Relaxed structures from a DFT study of a free-standing (-111) film of 6 cation layers cut from monoclinic (P21/c) HfO2; 2×1 cell, bare, doped with 2 Al for Hf and 1 O vacancy per 87 Å² cell

They can include metastable forms, forms that only their symmetry keeps from distorting, and reference structures, such as a clean host or a free molecule. Many lattices were held, and may come from another functional. Learned potentials proposed many of the starting structures, and made any amorphous part.

A film (2 Al, 46 Hf and 95 O atoms), relaxed in r2SCAN+rVV10:
143
Lattice="13.3856 0 0 3.2212 6.5086 0 0 0 32.2" pbc="T T F"
O 8.459 4.365 7.019
O 15.135 4.365 7.065
O 5.483 3.526 7.477
O 12.197 3.516 7.498
O 0.263 0.207 7.609
O 6.96 0.175 7.586
Hf 10.214 4.468 7.919
O 3.345 2.377 8.009
O 10.046 2.363 7.968
Hf 3.5 4.479 7.952
O 3.955 0 8.179
Hf 5.333 1.584 8.199
Hf 12.024 1.582 8.226
O 13.88 6.506 8.185
Hf 7.104 4.452 8.441
Hf 2.042 0.882 8.508
Hf 8.742 0.864 8.475
Hf 13.786 4.461 8.501
O 7.286 2.312 8.961
O 13.982 2.323 9.035
O 5.088 5.409 9.19
O 11.806 5.394 9.189
O 9.015 4.572 9.505
O 2.317 4.628 9.558
O 11.779 1.841 10.193
O 5.087 1.86 10.159
O 9.04 1.13 10.516
O 2.341 1.12 10.57
O 6.834 4.241 10.726
O 13.538 4.265 10.82
Hf 7.067 2.068 11.057
Hf 13.713 2.069 11.114
O 6.853 0.029 11.174
O 0.183 0.037 11.334
Hf 5.342 5.575 11.297
Hf 12.005 5.639 11.33
Hf 8.806 4.943 11.49
O 4.017 4.048 11.618
O 10.742 4.083 11.61
Hf 15.466 4.984 11.561
Hf 3.847 2.03 11.792
Hf 10.458 2.089 11.819
O 7.339 6.357 12.098
O 8.559 2.959 12.182
O 13.939 6.428 12.183
O 1.871 2.935 12.306
O 5.786 2.197 12.649
O 12.391 2.22 12.673
O 5.252 5.83 13.349
O 11.691 6.149 13.321
O 9.117 5.157 13.738
O 15.75 5.209 13.702
O 3.637 1.739 13.945
O 10.143 2.054 13.987
Hf 7.165 6.045 14.182
Hf 13.606 6.225 14.261
O 7.119 3.887 14.375
O 13.544 4.193 14.415
Hf 2.109 3.224 14.459
Hf 5.582 2.615 14.629
Hf 12.221 2.614 14.646
Al 9.021 3.496 14.558
O 14.185 1.658 14.677
Al 10.586 5.916 14.746
Hf 3.865 6.153 14.834
O 5.902 0.639 15.227
O 4.104 3.936 15.172
O 10.833 4.126 15.223
O 11.975 0.597 15.349
O 8.923 0.001 15.678
O 5.854 6.216 15.73
O 1.949 3.535 16.439
O 8.683 3.475 16.353
O 5.866 2.812 16.769
O 12.523 2.792 16.8
O 3.633 5.905 16.932
O 10.282 5.812 17.231
Hf 3.875 3.704 17.32
Hf 10.559 3.715 17.337
O 3.72 1.67 17.391
Hf 5.687 0.776 17.539
Hf 12.264 0.787 17.543
O 10.368 1.663 17.506
Hf 2.405 0.124 17.714
Hf 9.022 0.106 17.718
O 14.179 5.713 17.66
O 7.564 5.738 17.763
Hf 7.389 3.718 17.95
Hf 14.033 3.702 18.014
O 0.892 1.516 18.295
O 7.593 1.556 18.298
O 5.386 4.642 18.494
O 12.109 4.602 18.545
O 9.257 3.801 18.896
O 2.578 3.874 18.88
O 5.439 1.134 19.544
O 12.124 1.091 19.558
O 2.635 0.392 19.898
O 9.306 0.384 19.924
O 13.816 3.449 20.143
O 7.104 3.465 20.116
Hf 0.665 1.274 20.419
Hf 7.356 1.29 20.42
O 3.69 5.774 20.595
O 10.37 5.777 20.595
Hf 5.624 4.869 20.689
Hf 12.305 4.87 20.707
Hf 2.381 4.237 20.913
Hf 9.066 4.238 20.899
O 4.32 3.303 20.962
O 11.01 3.299 20.977
Hf 4.144 1.264 21.121
Hf 10.821 1.262 21.127
O 7.56 5.611 21.443
O 14.251 5.605 21.448
O 2.162 2.18 21.669
O 8.841 2.193 21.674
O 6.085 1.482 22.046
O 12.775 1.475 22.044
O 5.389 5.254 22.68
O 12.074 5.264 22.693
O 2.605 4.437 23.024
O 9.291 4.443 23.027
O 3.895 1.017 23.224
O 10.581 1.018 23.225
Hf 2.441 2.455 23.722
Hf 9.13 2.461 23.724
Hf 7.303 5.39 23.743
Hf 13.989 5.389 23.75
Hf 5.841 1.752 24.012
Hf 12.533 1.751 24.006
O 7.211 3.337 24.021
O 13.905 3.335 24.014
O 1.134 0.967 24.237
O 7.827 0.97 24.246
Hf 4.198 5.37 24.279
Hf 10.884 5.372 24.289
O 4.218 3.145 24.62
O 10.91 3.146 24.619
O 8.905 6.32 24.737
O 15.599 6.318 24.73
O 5.949 5.476 25.173
O 12.64 5.473 25.181

A film (2 Al, 46 Hf and 95 O atoms), relaxed in r2SCAN+rVV10:
143
Lattice="13.3856 0 0 3.2212 6.5086 0 0 0 32.1" pbc="T T F"
O 8.428 4.332 7.026
O 15.129 4.32 7
O 5.474 3.502 7.446
O 12.158 3.496 7.455
O 0.248 0.172 7.553
O 6.93 0.168 7.563
Hf 10.164 4.45 7.941
Hf 3.496 4.463 7.896
O 3.33 2.372 8.012
O 10.018 2.358 8.006
O 7.149 6.493 8.091
O 13.829 6.483 8.078
Hf 5.315 1.563 8.162
Hf 11.997 1.561 8.17
Hf 8.711 0.843 8.447
Hf 7.076 4.443 8.45
Hf 13.769 4.438 8.418
Hf 2.028 0.849 8.45
O 7.268 2.295 8.966
O 13.959 2.297 8.961
O 5.09 5.384 9.153
O 11.761 5.375 9.165
O 8.969 4.613 9.535
O 15.665 4.672 9.475
O 5.085 1.78 10.126
O 11.765 1.787 10.138
O 2.313 1.097 10.504
O 8.993 1.066 10.491
O 6.816 4.213 10.745
O 13.512 4.216 10.741
Hf 13.706 2.045 11.045
Hf 7.029 2.01 11.054
Hf 5.344 5.566 11.297
Hf 11.985 5.566 11.28
O 0.199 0.021 11.356
O 10.033 6.507 11.365
O 3.986 4.04 11.494
Hf 15.47 4.955 11.472
O 10.67 4.048 11.626
Hf 8.699 4.904 11.579
Hf 3.809 2.013 11.723
Hf 10.45 2.034 11.77
O 7.332 6.417 12.091
O 13.965 6.377 12.076
O 8.535 2.849 12.206
O 1.857 2.923 12.235
O 12.39 2.197 12.6
O 5.706 2.357 12.6
O 5.365 5.656 13.349
O 11.8 5.987 13.288
O 15.754 5.179 13.648
O 8.44 4.822 13.835
O 3.549 1.664 13.862
O 10.207 1.896 13.923
Al 7.025 6.227 14.108
Hf 13.747 6.127 14.166
O 13.571 4.101 14.327
Hf 2.098 3.173 14.401
Al 8.796 3.059 14.457
O 0.825 1.578 14.618
O 7.448 1.809 14.586
Hf 5.469 2.366 14.589
Hf 12.23 2.55 14.577
Hf 3.946 6.063 14.764
Hf 10.516 6.11 14.826
O 4.091 3.856 15.111
O 10.831 4.044 15.115
O 5.331 0.447 15.2
O 12.02 0.539 15.327
O 5.931 6.107 15.644
O 12.402 6.355 15.696
O 8.632 3.481 16.27
O 1.928 3.555 16.378
O 5.84 2.761 16.7
O 12.524 2.785 16.734
O 3.667 5.867 16.864
O 10.284 5.901 16.945
Hf 10.539 3.691 17.206
O 3.681 1.652 17.34
Hf 3.86 3.685 17.256
O 10.385 1.668 17.433
Hf 5.599 0.772 17.529
Hf 12.306 0.772 17.474
Hf 2.406 0.074 17.608
Hf 9.067 0.124 17.696
O 7.553 5.72 17.815
O 14.224 5.72 17.756
Hf 7.378 3.687 17.873
Hf 14.019 3.7 17.946
O 0.89 1.492 18.21
O 7.573 1.52 18.252
O 5.376 4.601 18.426
O 12.052 4.626 18.441
O 2.574 3.811 18.825
O 9.263 3.826 18.79
O 12.126 1.13 19.492
O 5.416 1.169 19.498
O 2.62 0.386 19.834
O 9.306 0.392 19.868
O 7.111 3.46 20.051
O 13.791 3.453 20.065
Hf 0.664 1.271 20.34
Hf 7.347 1.298 20.374
O 3.674 5.768 20.498
O 10.354 5.783 20.491
Hf 5.616 4.868 20.613
Hf 12.293 4.872 20.629
Hf 2.371 4.238 20.838
Hf 9.056 4.243 20.815
O 4.313 3.308 20.922
O 10.997 3.309 20.907
Hf 4.111 1.267 21.067
Hf 10.829 1.269 21.058
O 7.551 5.615 21.37
O 14.243 5.607 21.376
O 2.145 2.185 21.603
O 8.838 2.199 21.604
O 6.07 1.472 21.988
O 12.776 1.467 21.978
O 5.374 5.283 22.602
O 12.058 5.285 22.608
O 9.283 4.452 22.944
O 2.594 4.446 22.953
O 3.879 1.025 23.164
O 10.575 1.028 23.156
Hf 2.428 2.467 23.657
Hf 9.121 2.471 23.651
Hf 7.293 5.397 23.667
Hf 13.982 5.4 23.671
Hf 5.83 1.759 23.948
Hf 12.525 1.758 23.937
O 7.199 3.345 23.938
O 13.891 3.345 23.932
O 1.125 0.981 24.188
O 7.818 0.982 24.183
Hf 4.188 5.38 24.205
Hf 10.874 5.381 24.21
O 10.899 3.159 24.545
O 4.207 3.156 24.551
O 8.896 6.323 24.664
O 15.588 6.324 24.658
O 5.94 5.476 25.098
O 12.63 5.479 25.1

A film (2 Al, 46 Hf and 95 O atoms), relaxed in r2SCAN+rVV10:
143
Lattice="13.3856 0 0 3.2212 6.5086 0 0 0 32.1" pbc="T T F"
O 8.455 4.34 6.991
O 15.121 4.339 7.003
O 5.49 3.482 7.434
O 12.172 3.505 7.445
O 0.253 0.169 7.55
O 6.956 0.158 7.564
O 10.032 2.341 7.947
Hf 3.488 4.443 7.887
Hf 10.211 4.448 7.886
O 3.347 2.341 7.952
Hf 5.336 1.552 8.182
Hf 12.017 1.557 8.155
O 7.185 6.475 8.163
O 13.863 6.485 8.152
Hf 2.042 0.849 8.447
Hf 7.092 4.411 8.409
Hf 13.773 4.44 8.447
Hf 8.724 0.85 8.478
O 13.973 2.295 8.946
O 7.274 2.287 8.964
O 5.091 5.369 9.12
O 11.787 5.377 9.178
O 9.015 4.54 9.483
O 2.299 4.583 9.484
O 5.092 1.824 10.15
O 11.78 1.824 10.119
O 2.329 1.101 10.498
O 9.009 1.13 10.529
O 6.836 4.2 10.698
O 13.519 4.222 10.753
Hf 13.743 2.041 11.031
Hf 7.005 2.057 11.096
O 0.163 0.004 11.22
O 6.836 0.009 11.162
Hf 5.322 5.553 11.228
Hf 11.991 5.606 11.328
Hf 8.786 4.952 11.434
O 4.001 4.029 11.526
Hf 15.464 4.943 11.484
O 10.705 4.053 11.633
Hf 10.513 2.03 11.738
Hf 3.836 2.017 11.78
O 7.308 6.33 12.005
O 13.938 6.365 12.092
O 1.871 2.908 12.238
O 8.546 2.944 12.273
O 12.436 2.177 12.583
O 5.733 2.251 12.682
O 5.191 5.854 13.257
O 11.686 6.112 13.318
O 15.741 5.164 13.634
O 9.04 5.277 13.765
O 3.561 1.656 13.861
O 10.287 1.855 13.867
Hf 7.056 6.081 14.113
Hf 13.662 6.144 14.185
O 13.557 4.123 14.338
Hf 2.153 3.155 14.4
Hf 8.916 3.356 14.39
O 6.928 3.906 14.367
Al 5.588 2.655 14.504
O 0.81 1.603 14.638
Hf 12.28 2.541 14.579
Al 10.587 6.004 14.845
Hf 3.847 6.082 14.792
O 4.177 3.813 15.046
O 6.021 0.927 15.135
O 10.832 4.054 15.104
O 12.013 0.524 15.315
O 9.038 0.024 15.622
O 5.803 6.219 15.673
O 8.659 3.385 16.362
O 1.979 3.552 16.359
O 12.541 2.786 16.733
O 5.854 2.872 16.792
O 10.274 5.817 16.885
O 3.641 5.861 16.89
Hf 3.93 3.689 17.223
O 3.722 1.659 17.311
Hf 10.571 3.71 17.267
Hf 5.695 0.832 17.38
O 10.402 1.667 17.449
Hf 12.303 0.776 17.491
Hf 9.056 0.121 17.646
O 7.586 5.74 17.619
Hf 2.419 0.124 17.657
O 14.206 5.715 17.65
Hf 7.355 3.743 17.931
Hf 14.066 3.705 17.933
O 0.902 1.51 18.221
O 7.602 1.514 18.215
O 12.08 4.635 18.446
O 5.398 4.68 18.471
O 2.607 3.836 18.81
O 9.282 3.857 18.823
O 5.453 1.134 19.447
O 12.143 1.098 19.498
O 2.65 0.407 19.836
O 9.325 0.39 19.853
O 7.121 3.463 20.051
O 13.819 3.462 20.052
Hf 7.361 1.282 20.34
Hf 0.681 1.286 20.356
O 3.704 5.786 20.533
O 10.389 5.779 20.53
Hf 5.634 4.883 20.634
Hf 12.32 4.878 20.634
Hf 2.399 4.243 20.828
Hf 9.083 4.241 20.836
O 4.341 3.314 20.907
O 11.027 3.303 20.898
Hf 4.169 1.274 21.032
Hf 10.836 1.267 21.061
O 7.575 5.614 21.368
O 14.267 5.608 21.375
O 2.173 2.199 21.594
O 8.857 2.197 21.6
O 6.102 1.481 21.966
O 12.791 1.489 21.978
O 5.402 5.274 22.62
O 12.093 5.261 22.619
O 2.621 4.446 22.953
O 9.309 4.449 22.957
O 3.912 1.025 23.143
O 10.597 1.023 23.155
Hf 2.459 2.463 23.645
Hf 9.144 2.466 23.651
Hf 7.314 5.4 23.676
Hf 14.01 5.393 23.677
Hf 5.854 1.758 23.932
Hf 12.551 1.759 23.94
O 7.224 3.344 23.942
O 13.924 3.342 23.95
O 1.151 0.975 24.166
O 7.841 0.974 24.164
Hf 4.21 5.378 24.215
Hf 10.902 5.377 24.215
O 4.235 3.15 24.547
O 10.925 3.152 24.549
O 8.92 6.329 24.663
O 15.615 6.326 24.662
O 5.964 5.482 25.109
O 12.656 5.481 25.107
